Relaxed crystal structures

Li8Sb3 (Immm), relaxed in r2SCAN+rVV10:
{"group": "Immm", "cell": {"a": 4.571, "b": 6.564, "c": 13.7}, "sites": [["Li", "8l", 0, 0.2664, 0.1558], ["Li", "4h", 0, 0.2259, 0.5], ["Li", "4j", 0.5, 0, 0.1683], ["Sb", "2a", 0, 0, 0], ["Sb", "4i", 0, 0, 0.3219]]}

Li5Bi6 (Immm), relaxed in PBE:
{"group": "Immm", "cell": {"a": 4.762, "b": 8.136, "c": 14.286}, "sites": [["Bi", "8l", 0, 0.2593, 0.1645], ["Bi", "4h", 0, 0.226, 0.5], ["Li", "4j", 0.5, 0, 0.1617], ["Li", "2a", 0, 0, 0], ["Li", "4i", 0, 0, 0.3233]]}

Li5Bi6 (Immm), relaxed in r2SCAN+rVV10:
{"group": "Immm", "cell": {"a": 4.626, "b": 8.476, "c": 13.927}, "sites": [["Bi", "8l", 0, 0.2554, 0.1652], ["Bi", "4h", 0, 0.2354, 0.5], ["Li", "4j", 0.5, 0, 0.1636], ["Li", "2a", 0, 0, 0], ["Li", "4i", 0, 0, 0.3303]]}

Li5Pb6 (Immm), relaxed in PBE:
{"group": "Immm", "cell": {"a": 4.989, "b": 7.063, "c": 14.958}, "sites": [["Pb", "8l", 0, 0.26, 0.1612], ["Pb", "4h", 0, 0.2369, 0.5], ["Li", "4j", 0.5, 0, 0.1655], ["Li", "2a", 0, 0, 0], ["Li", "4i", 0, 0, 0.3252]]}

Li4Sr3Ge2Sb2 (Immm), relaxed in PBE:
{"group": "Immm", "cell": {"a": 4.703, "b": 7.318, "c": 15.826}, "sites": [["Li", "8l", 0, 0.3062, 0.3287], ["Sr", "2a", 0, 0, 0], ["Sr", "4j", 0.5, 0, 0.3707], ["Ge", "4h", 0, 0.1683, 0.5], ["Sb", "4i", 0, 0, 0.2098]]}

Li5Sn6 (Immm), relaxed in r2SCAN+rVV10:
{"group": "Immm", "cell": {"a": 4.724, "b": 6.798, "c": 14.173}, "sites": [["Sn", "8l", 0, 0.2733, 0.1581], ["Sn", "4h", 0, 0.2203, 0.5], ["Li", "4j", 0.5, 0, 0.1595], ["Li", "2a", 0, 0, 0], ["Li", "4i", 0, 0, 0.3152]]}

Li5Pb6 (Immm), relaxed in r2SCAN+rVV10:
{"group": "Immm", "cell": {"a": 4.957, "b": 7.013, "c": 14.491}, "sites": [["Pb", "8l", 0, 0.2663, 0.1602], ["Pb", "4h", 0, 0.2378, 0.5], ["Li", "4j", 0.5, 0, 0.1646], ["Li", "2a", 0, 0, 0], ["Li", "4i", 0, 0, 0.3242]]}

Li3Ga8 (Immm), relaxed in PBE:
{"group": "Immm", "cell": {"a": 4.128, "b": 6.741, "c": 15.02}, "sites": [["Ga", "8l", 0, 0.301, 0.3406], ["Li", "2a", 0, 0, 0], ["Li", "4j", 0.5, 0, 0.3878], ["Ga", "4h", 0, 0.1858, 0.5], ["Ga", "4i", 0, 0, 0.2265]]}

Li4Pb7 (Immm), relaxed in r2SCAN+rVV10:
{"group": "Immm", "cell": {"a": 4.782, "b": 7.903, "c": 14.629}, "sites": [["Pb", "8l", 0, 0.2813, 0.1707], ["Pb", "4h", 0, 0.203, 0.5], ["Li", "4j", 0.5, 0, 0.1481], ["Pb", "2a", 0, 0, 0], ["Li", "4i", 0, 0, 0.3163]]}

Li4Pb7 (Immm), relaxed in PBE:
{"group": "Immm", "cell": {"a": 4.897, "b": 8.025, "c": 14.733}, "sites": [["Pb", "8l", 0, 0.2821, 0.1707], ["Pb", "4h", 0, 0.2038, 0.5], ["Li", "4j", 0.5, 0, 0.1479], ["Pb", "2a", 0, 0, 0], ["Li", "4i", 0, 0, 0.3154]]}

Li5Tl2Pb4 (Immm), relaxed in r2SCAN+rVV10:
{"group": "Immm", "cell": {"a": 4.906, "b": 6.879, "c": 14.568}, "sites": [["Pb", "8l", 0, 0.2649, 0.1615], ["Tl", "4h", 0, 0.2298, 0.5], ["Li", "4j", 0.5, 0, 0.1626], ["Li", "2a", 0, 0, 0], ["Li", "4i", 0, 0, 0.324]]}
